Relaxed point defects in Sr4P2O (I4/mmm)

Each is one defect in a periodic cell, named by the atoms that it adds and removes. Nearby atoms may have rearranged, and its site needn't be the most stable one. Unless it was free, the lattice is the bulk crystal's, which may come from another functional.

P in place of one Sr atom (O8P17Sr31, charge +2, atomic moments summing to 0.4 μB), relaxed in r2SCAN+rVV10:
56
Lattice="-9.5703 0 0 0 -9.5703 0 -4.7852 -4.7852 15.9387" pbc="T T T"
Sr -2.281 -4.803 0.002
Sr -9.43 -7.269 0.199
Sr -9.433 -2.322 0.176
O -9.483 -4.795 0.34
Sr -7.168 -9.583 0.356
O -4.623 -4.796 0.357
P -6.957 -2.508 2.146
P -6.955 -7.083 2.158
P -2.196 -7.748 2.306
P -2.182 -1.836 2.318
Sr -9.082 -4.779 2.838
Sr -5.068 -4.793 2.838
Sr -4.712 -9.576 2.864
P -1.2 -9.573 3.091
Sr -7.334 -7.486 5.112
Sr -7.314 -2.117 5.11
P -10.039 -9.564 5.186
Sr -2.427 -6.942 5.235
Sr -2.429 -2.635 5.245
P -4.986 -9.578 5.827
P -9.703 -4.785 5.794
P -4.696 -4.78 5.815
Sr -7.2 -4.791 7.65
Sr -2.52 -9.573 7.747
O -7.282 -7.243 7.652
O -7.278 -2.339 7.675
Sr -4.869 -7.155 7.867
O -2.443 -7.186 7.882
Sr -4.867 -2.422 7.878
O -2.441 -2.39 7.9
Sr -9.618 -7.075 8.053
Sr -2.491 -4.789 8.144
Sr -9.615 -2.502 8.051
Sr -7.115 -9.574 8.243
P -9.684 -9.573 9.963
P -4.763 -9.573 10.123
P -9.508 -4.789 10.138
P -4.916 -4.796 10.097
Sr -12.026 -11.758 10.73
Sr -12.035 -7.392 10.737
Sr -7.132 -12.242 10.887
Sr -7.126 -6.917 10.895
Sr -9.412 -9.581 12.988
Sr -4.824 -9.583 13.151
Sr -9.873 -4.793 13.193
Sr -4.394 -4.776 13.155
P -11.882 -11.921 13.761
P -11.886 -7.233 13.766
P -7.107 -11.82 13.865
P -7.113 -7.35 13.868
O -4.673 -4.792 15.517
Sr -7.089 -4.796 15.629
Sr -11.863 -9.58 15.808
O -9.563 -4.796 15.786
Sr -9.544 -11.976 15.89
Sr -9.543 -7.187 15.891

P in place of one Sr atom (O8P17Sr31, charge -2, atomic moments summing to 0.5 μB), loosely relaxed in r2SCAN+rVV10:
56
Lattice="-9.5703 0 0 0 -9.5703 0 -4.7852 -4.7852 15.9387" pbc="T T T"
O -4.762 -9.563 0.029
Sr -7.263 -9.341 0.045
Sr -7.303 -5.045 0.039
O -4.766 -4.792 0.047
O -9.562 -9.615 0.229
Sr -4.848 -7.168 0.253
O -9.554 -4.7 0.392
Sr -9.606 -2.388 0.371
P -7.026 -2.36 2.167
P -2.493 -2.335 2.207
P -7.085 -7.185 2.302
P -2.504 -7.18 2.258
Sr -9.61 -9.188 2.672
Sr -9.61 -5.165 2.728
Sr -4.734 -4.611 2.736
Sr -4.739 -9.728 2.762
Sr -7.395 -2.375 5.073
Sr -2.155 -2.374 5.118
Sr -6.927 -7.208 5.236
Sr -2.631 -7.192 5.225
P -9.558 -9.644 5.831
P -4.761 -4.818 5.844
P -9.56 -4.692 5.839
P -4.763 -9.543 5.869
Sr -9.546 -7.173 7.795
Sr -4.776 -2.389 7.827
O -7.153 -7.192 7.946
Sr -11.927 -9.586 7.987
Sr -7.178 -9.595 8.032
O -11.943 -7.183 7.993
Sr -11.945 -4.778 7.974
Sr -7.163 -4.792 7.963
O -11.967 -11.967 8.185
Sr -9.558 -11.981 8.204
O -7.148 -11.982 8.189
Sr -4.768 -7.19 8.154
P -4.752 -9.588 10.12
P -9.559 -9.455 10.124
P -9.545 -4.913 10.121
P -4.758 -4.808 10.147
Sr -11.74 -7.161 10.705
Sr -12.224 -11.967 10.811
Sr -6.938 -12.047 10.81
Sr -7.34 -7.166 10.815
Sr -4.588 -9.173 13.116
Sr -9.741 -9.624 13.216
Sr -4.616 -5.019 13.211
Sr -9.755 -4.771 13.213
P -5.765 -11.81 13.631
P -11.691 -11.977 13.733
P -7.907 -12.032 13.655
P -11.917 -7.162 13.769
P -7.016 -7.18 13.806
Sr -7.063 -14.092 15.83
Sr -6.992 -9.918 15.765
Sr -9.491 -7.189 15.896

Sr in place of one O atom (O7P16Sr33, charge +2), loosely relaxed in r2SCAN+rVV10:
56
Lattice="-9.5703 0 0 0 -9.5703 0 -4.7852 -4.7852 15.9387" pbc="T T T"
O -4.786 -9.572 0.047
Sr -2.371 -4.764 0.021
Sr -2.368 -0.032 0.014
Sr -7.156 -4.829 0.105
O -4.761 -4.795 0.082
Sr -9.509 -2.389 0.208
Sr -4.738 -7.176 0.277
Sr -7.152 -9.556 0.412
P -2.318 -7.178 2.196
P -7.246 -7.144 2.23
P -7.084 -2.441 2.209
P -2.367 -2.399 2.187
Sr -9.555 -4.979 2.842
Sr -4.738 -4.577 2.822
Sr -4.634 -9.799 2.897
Sr -9.642 -9.308 3.042
Sr -6.87 -7.065 5.188
Sr -2.588 -7.058 5.228
Sr -7.361 -2.5 5.167
Sr -2.18 -2.494 5.215
P -4.696 -9.48 5.847
P -9.561 -9.718 5.915
P -9.544 -4.774 5.886
P -4.731 -4.794 5.88
Sr -7.078 -9.575 7.702
Sr -9.526 -7.232 7.782
Sr -4.74 -2.425 7.841
Sr -2.393 -9.567 7.9
O -7.13 -11.932 8.118
O -11.899 -7.175 8.145
O -7.138 -7.21 8.07
Sr -7.172 -4.784 8.089
O -11.937 -11.954 8.193
Sr -9.532 -11.958 8.191
Sr -4.733 -7.102 8.239
Sr -11.862 -4.779 8.183
P -9.568 -9.62 10.181
P -4.742 -9.52 10.164
P -4.77 -4.639 10.216
P -9.442 -4.922 10.304
Sr -7 -11.483 10.667
Sr -7.359 -7.664 10.655
Sr -12.114 -11.749 10.763
Sr -11.63 -7.346 10.753
Sr -7.03 -4.803 12.108
Sr -3.988 -4.934 13.102
Sr -4.699 -9.312 13.226
Sr -9.598 -9.771 13.27
Sr -9.953 -4.587 13.37
P -7.319 -11.97 13.781
P -11.939 -11.948 13.849
P -11.865 -7.24 13.83
P -7.107 -7.231 13.77
Sr -4.841 -11.96 15.723
Sr -9.545 -7.192 15.826
O -4.764 -9.56 15.863

Sr in place of one O atom (O7P16Sr33, charge +3, atomic moments summing to 0.2 μB), relaxed in r2SCAN+rVV10:
56
Lattice="-9.5703 0 0 0 -9.5703 0 -4.7852 -4.7852 15.9387" pbc="T T T"
Sr -2.403 -9.56 0.032
Sr -2.362 -4.793 0
O -4.781 -9.576 0.064
Sr -7.135 -4.794 0.133
Sr -9.531 -2.426 0.223
Sr -4.764 -7.174 0.312
Sr -7.12 -9.597 0.354
P -7.278 -7.183 2.206
P -2.29 -7.197 2.18
P -7.089 -2.429 2.206
P -2.351 -2.386 2.175
Sr -4.7 -4.533 2.848
Sr -4.656 -9.82 2.912
Sr -9.569 -4.986 2.877
Sr -9.617 -9.33 3.083
Sr -6.872 -7.061 5.179
Sr -2.578 -7.087 5.223
Sr -7.377 -2.509 5.195
Sr -2.149 -2.47 5.235
P -4.689 -9.459 5.847
P -9.567 -9.707 5.933
P -9.544 -4.774 5.897
P -4.732 -4.803 5.866
Sr -7.088 -9.566 7.694
Sr -9.524 -7.222 7.805
Sr -4.741 -2.412 7.812
Sr -2.385 -9.563 7.925
O -7.128 -11.927 8.102
O -7.139 -7.21 8.12
Sr -11.885 -4.784 8.149
Sr -7.174 -4.785 8.076
O -11.938 -11.956 8.165
Sr -9.532 -11.961 8.223
O -11.897 -7.176 8.177
Sr -4.732 -7.105 8.242
P -9.551 -9.621 10.21
P -4.719 -9.51 10.175
P -4.795 -4.613 10.198
P -9.508 -4.907 10.284
Sr -6.944 -11.458 10.644
Sr -12.134 -11.791 10.738
Sr -7.327 -7.679 10.661
Sr -11.631 -7.349 10.754
Sr -7.127 -4.77 12.011
Sr -4.146 -4.956 13.081
Sr -4.657 -9.319 13.219
Sr -9.626 -9.869 13.252
Sr -10.006 -4.609 13.344
P -7.25 -12 13.796
P -6.97 -7.11 13.795
P -11.985 -11.988 13.865
P -11.899 -7.178 13.867
Sr -4.79 -11.927 15.792
Sr -9.489 -7.199 15.779
O -14.318 -9.561 15.876
O -9.534 -9.59 15.918

Sr in place of one P atom (O8P15Sr33, charge +1, atomic moments summing to 0.5 μB), relaxed in r2SCAN+rVV10:
56
Lattice="-9.5703 0 0 0 -9.5703 0 -4.7852 -4.7852 15.9387" pbc="T T T"
Sr -4.741 -7.188 0.15
Sr -2.352 -4.817 0.113
O -9.461 -9.58 0.18
Sr -2.323 -9.567 0.151
O -9.539 -4.825 0.239
Sr -9.569 -2.42 0.263
P -7.068 -2.4 2.125
P -7.051 -7.124 2.153
P -2.333 -7.231 2.255
P -2.533 -2.372 2.265
Sr -8.847 -9.425 2.682
Sr -4.872 -4.614 2.731
Sr -5.073 -9.723 2.753
Sr -9.487 -5.093 2.834
Sr -2.036 -9.57 4.189
Sr -6.884 -7.093 5.225
Sr -7.38 -2.566 5.184
Sr -2.634 -6.69 5.258
Sr -2.4 -2.936 5.328
P -4.61 -9.453 5.774
P -4.855 -4.773 5.831
P -9.642 -4.793 5.901
Sr -9.597 -7.344 7.65
O -7.209 -2.393 7.783
Sr -7.017 -9.583 7.898
O -7.178 -7.195 7.871
Sr -4.804 -2.47 7.867
Sr -2.519 -9.564 8.042
Sr -7.292 -4.799 8.045
O -11.98 -2.42 8.046
Sr -9.581 -11.903 8.099
Sr -4.767 -7.078 8.206
O -11.939 -7.157 8.262
Sr -11.832 -4.795 8.33
P -9.509 -9.55 10.094
P -4.846 -9.617 10.126
P -4.853 -4.675 10.137
P -9.487 -4.797 10.203
Sr -12.133 -11.911 10.821
Sr -7.048 -11.934 10.807
Sr -11.641 -7.245 10.807
Sr -7.371 -7.229 10.755
Sr -4.802 -9.393 13.138
Sr -4.849 -5.016 13.093
Sr -9.505 -9.754 13.19
Sr -9.374 -4.592 13.182
P -7.13 -11.956 13.836
P -11.869 -11.93 13.791
P -12.037 -7.247 13.782
P -7.08 -7.197 13.817
Sr -11.901 -4.839 15.623
Sr -14.283 -11.982 15.796
Sr -9.506 -7.183 15.791
O -9.518 -4.786 15.834
Sr -11.938 -9.555 15.894
O -9.53 -9.577 15.922

Sr in place of one P atom (O8P15Sr33, charge +3), relaxed in r2SCAN+rVV10:
56
Lattice="-9.5703 0 0 0 -9.5703 0 -4.7852 -4.7852 15.9387" pbc="T T T"
O -4.761 -9.569 0.039
O -9.475 -9.577 0.118
Sr -2.339 -9.577 0.11
O -4.738 -4.798 0.14
Sr -2.346 -4.775 0.091
Sr -9.551 -7.164 0.207
O -9.53 -4.767 0.161
Sr -4.72 -2.397 0.186
P -7.149 -7.174 2.168
P -7.094 -2.409 2.167
P -2.449 -7.214 2.284
P -2.25 -2.341 2.294
Sr -8.985 -9.725 2.585
Sr -5.224 -9.436 2.654
Sr -4.843 -4.988 2.723
Sr -9.438 -4.55 2.773
Sr -2.297 -9.556 4.055
Sr -7.241 -6.962 5.229
Sr -6.864 -2.541 5.221
Sr -2.317 -6.591 5.33
Sr -2.553 -2.898 5.376
P -4.71 -9.677 5.754
P -4.799 -4.826 5.85
P -9.536 -4.772 5.852
O -7.175 -7.189 7.768
O -7.132 -2.389 7.825
Sr -4.76 -7.205 7.858
O -11.921 -7.15 7.862
O -11.934 -2.428 7.915
Sr -9.528 -2.428 7.862
Sr -7.09 -9.573 7.968
Sr -2.41 -9.57 8.006
Sr -7.142 -4.787 8.078
Sr -4.757 -11.983 8.194
Sr -9.54 -7.118 8.169
Sr -11.938 -4.794 8.346
P -9.521 -9.594 10.071
P -4.767 -9.534 10.13
P -4.809 -4.881 10.161
P -9.488 -4.705 10.17
Sr -7.321 -11.918 10.829
Sr -6.959 -7.221 10.846
Sr -11.71 -11.885 10.861
Sr -12.137 -7.255 10.883
Sr -9.397 -4.991 13.149
Sr -4.853 -4.563 13.128
Sr -4.775 -9.76 13.164
Sr -9.503 -9.39 13.151
P -7.098 -11.952 13.837
P -12.004 -11.899 13.791
P -11.82 -7.238 13.8
P -7.161 -7.191 13.84
Sr -11.906 -4.77 15.592
Sr -9.523 -11.963 15.785
Sr -14.291 -7.182 15.769
Sr -11.922 -9.578 15.908

Sr in place of one P atom (O8P15Sr33, charge +5), loosely relaxed in r2SCAN+rVV10:
56
Lattice="-9.5703 0 0 0 -9.5703 0 -4.7852 -4.7852 15.9387" pbc="T T T"
O -9.484 -9.574 0.018
O -4.77 -9.57 0.052
Sr -2.358 -9.572 0.103
O -9.537 -4.762 0.148
Sr -2.355 -4.764 0.085
Sr -9.569 -7.152 0.198
O -4.742 -4.802 0.225
Sr -4.727 -2.397 0.2
P -7.2 -7.203 2.186
P -7.118 -2.405 2.18
P -2.441 -7.23 2.3
P -2.19 -2.264 2.337
Sr -9.053 -9.764 2.413
Sr -5.238 -9.443 2.649
Sr -4.869 -5.01 2.705
Sr -9.439 -4.53 2.766
Sr -2.307 -9.503 4.083
Sr -7.143 -6.861 5.203
Sr -6.819 -2.593 5.222
Sr -2.364 -6.499 5.269
Sr -2.626 -2.881 5.343
P -4.706 -9.7 5.769
P -4.809 -4.819 5.869
P -9.522 -4.749 5.856
O -11.87 -7.19 7.682
O -7.186 -7.214 7.678
Sr -4.742 -7.222 7.842
O -11.916 -2.418 7.819
O -7.134 -2.386 7.762
Sr -9.519 -2.532 8.007
Sr -7.018 -9.579 8.064
Sr -2.466 -9.58 8.117
Sr -7.104 -4.803 8.099
Sr -4.748 -12.005 8.185
Sr -9.524 -7.059 8.22
Sr -11.953 -4.811 8.283
P -9.509 -9.619 9.99
P -4.756 -9.538 10.149
P -4.776 -4.878 10.163
P -9.496 -4.717 10.179
Sr -11.744 -11.959 10.919
Sr -7.29 -11.944 10.884
Sr -6.923 -7.202 10.899
Sr -12.161 -7.188 10.957
Sr -9.514 -9.401 13.122
Sr -4.769 -9.775 13.2
Sr -9.388 -5.006 13.176
Sr -4.872 -4.53 13.175
P -12.005 -11.879 13.819
P -11.796 -7.252 13.833
P -7.11 -11.94 13.856
P -7.188 -7.199 13.865
Sr -11.897 -4.762 15.562
Sr -4.721 -7.19 15.704
Sr -9.526 -11.962 15.788
Sr -11.921 -9.579 15.916

Sr in place of one P atom (O8P15Sr33, charge -1), relaxed in r2SCAN+rVV10:
56
Lattice="-9.5703 0 0 0 -9.5703 0 -4.7852 -4.7852 15.9387" pbc="T T T"
O -4.804 -9.542 0.047
O -9.584 -9.465 0.09
Sr -7.196 -4.771 0.132
Sr -9.545 -2.317 0.149
Sr -4.871 -2.352 0.182
Sr -2.412 -9.599 0.333
P -7.11 -7.049 2.124
P -2.39 -7.046 2.122
P -2.402 -2.539 2.211
P -7.293 -2.342 2.229
Sr -9.359 -8.865 2.699
Sr -9.694 -4.997 2.762
Sr -4.589 -4.84 2.77
Sr -5.124 -9.54 2.905
Sr -9.611 -1.982 4.208
Sr -2.542 -7.395 5.172
Sr -7.072 -6.905 5.213
Sr -6.719 -2.631 5.186
Sr -2.97 -2.384 5.235
P -4.771 -4.882 5.828
P -9.475 -4.625 5.775
P -4.774 -9.64 5.941
Sr -7.376 -9.618 7.623
Sr -2.496 -4.799 7.846
O -7.186 -7.188 7.892
O -2.38 -7.214 7.866
Sr -9.57 -6.999 7.882
Sr -11.851 -9.61 8.081
Sr -4.79 -7.332 8.055
Sr -9.566 -2.575 8.087
Sr -7.041 -4.766 8.194
O -11.985 -12.004 8.258
O -7.163 -11.943 8.323
Sr -4.793 -11.804 8.32
P -9.53 -9.508 10.104
P -4.792 -9.491 10.216
P -9.591 -4.883 10.154
P -4.677 -4.872 10.151
Sr -7.244 -7.357 10.73
Sr -11.906 -12.166 10.817
Sr -7.247 -11.62 10.81
Sr -11.912 -7.048 10.762
Sr -5.04 -4.85 13.119
Sr -9.76 -9.487 13.189
Sr -4.587 -9.365 13.177
Sr -9.366 -4.822 13.195
P -7.252 -12.031 13.79
P -11.953 -11.842 13.805
P -11.964 -7.128 13.819
P -7.19 -7.074 13.805
Sr -4.889 -11.887 15.651
Sr -11.98 -14.24 15.765
O -9.59 -9.517 15.827
Sr -7.19 -9.452 15.781
O -4.789 -9.504 15.784
Sr -9.518 -11.925 15.929

Sr in place of one P atom (O8P15Sr33, charge +2, atomic moments summing to 0.2 μB), loosely relaxed in r2SCAN+rVV10:
56
Lattice="-9.5703 0 0 0 -9.5703 0 -4.7852 -4.7852 15.9387" pbc="T T T"
O -4.758 -9.568 0.012
O -9.471 -9.575 0.148
Sr -2.335 -9.583 0.143
O -4.739 -4.791 0.082
Sr -2.348 -4.771 0.071
Sr -9.559 -7.17 0.219
O -9.534 -4.767 0.152
Sr -4.733 -2.388 0.162
P -7.117 -7.147 2.133
P -7.1 -2.434 2.147
P -2.46 -7.192 2.278
P -2.301 -2.396 2.268
Sr -8.933 -9.711 2.687
Sr -5.221 -9.428 2.732
Sr -4.824 -4.948 2.729
Sr -9.472 -4.551 2.805
Sr -2.238 -9.591 4.045
Sr -7.232 -6.967 5.209
Sr -6.902 -2.5 5.202
Sr -2.347 -6.645 5.337
Sr -2.597 -2.869 5.373
P -4.613 -9.698 5.78
P -4.815 -4.82 5.846
P -9.557 -4.805 5.866
O -7.167 -7.184 7.793
Sr -9.539 -2.397 7.802
Sr -7.068 -9.567 7.886
O -11.929 -7.155 7.926
Sr -4.759 -7.186 7.878
O -7.142 -2.382 7.85
Sr -2.408 -9.577 7.997
O -11.932 -2.436 8.03
Sr -9.539 -7.137 8.144
Sr -7.159 -4.781 8.054
Sr -4.756 -11.999 8.187
Sr -11.915 -4.797 8.344
P -9.498 -9.6 10.072
P -4.782 -9.535 10.124
P -4.813 -4.888 10.16
P -9.475 -4.716 10.169
Sr -11.7 -11.885 10.818
Sr -7.335 -11.897 10.789
Sr -6.988 -7.232 10.818
Sr -12.124 -7.261 10.852
Sr -4.862 -4.573 13.13
Sr -4.782 -9.756 13.178
Sr -9.5 -9.398 13.174
Sr -9.39 -4.964 13.166
P -7.093 -11.957 13.825
P -12.001 -11.904 13.772
P -11.84 -7.225 13.789
P -7.155 -7.183 13.83
Sr -11.909 -4.757 15.608
Sr -9.515 -11.966 15.804
Sr -14.293 -7.173 15.796
Sr -11.926 -9.584 15.893

Sr in place of one P atom (O8P15Sr33, charge +4, atomic moments summing to 0.2 μB), relaxed in r2SCAN+rVV10:
56
Lattice="-9.5703 0 0 0 -9.5703 0 -4.7852 -4.7852 15.9387" pbc="T T T"
O -4.763 -9.57 0.049
O -9.475 -9.577 0.076
Sr -2.346 -9.574 0.1
O -9.53 -4.767 0.142
Sr -2.348 -4.772 0.088
Sr -9.555 -7.159 0.196
O -4.737 -4.802 0.185
Sr -4.721 -2.399 0.185
P -7.171 -7.19 2.176
P -7.109 -2.406 2.176
P -2.434 -7.22 2.294
P -2.215 -2.307 2.315
Sr -9.023 -9.734 2.505
Sr -5.237 -9.446 2.643
Sr -4.851 -4.995 2.71
Sr -9.439 -4.553 2.77
Sr -2.306 -9.533 4.074
Sr -7.175 -6.911 5.217
Sr -6.845 -2.571 5.223
Sr -2.353 -6.548 5.305
Sr -2.586 -2.902 5.356
P -4.71 -9.678 5.759
P -9.531 -4.764 5.847
P -4.802 -4.824 5.86
O -7.185 -7.203 7.718
O -11.901 -7.163 7.772
O -7.136 -2.385 7.781
O -2.36 -2.423 7.85
Sr -4.756 -7.21 7.858
Sr -9.526 -2.491 7.942
Sr -7.056 -9.576 8.023
Sr -2.44 -9.573 8.065
Sr -7.124 -4.793 8.083
Sr -4.756 -11.989 8.182
Sr -9.535 -7.073 8.203
Sr -11.953 -4.799 8.323
P -9.523 -9.605 10.032
P -4.758 -9.536 10.138
P -4.798 -4.874 10.165
P -9.495 -4.706 10.178
Sr -11.733 -11.913 10.896
Sr -7.304 -11.935 10.873
Sr -12.144 -7.225 10.928
Sr -6.944 -7.21 10.891
Sr -9.507 -9.393 13.137
Sr -4.774 -9.763 13.19
Sr -9.385 -4.995 13.162
Sr -4.867 -4.555 13.161
P -12 -11.891 13.796
P -7.104 -11.949 13.84
P -11.809 -7.244 13.806
P -7.167 -7.194 13.848
Sr -11.9 -4.771 15.572
Sr -14.289 -7.188 15.738
Sr -9.522 -11.963 15.782
Sr -11.918 -9.576 15.906
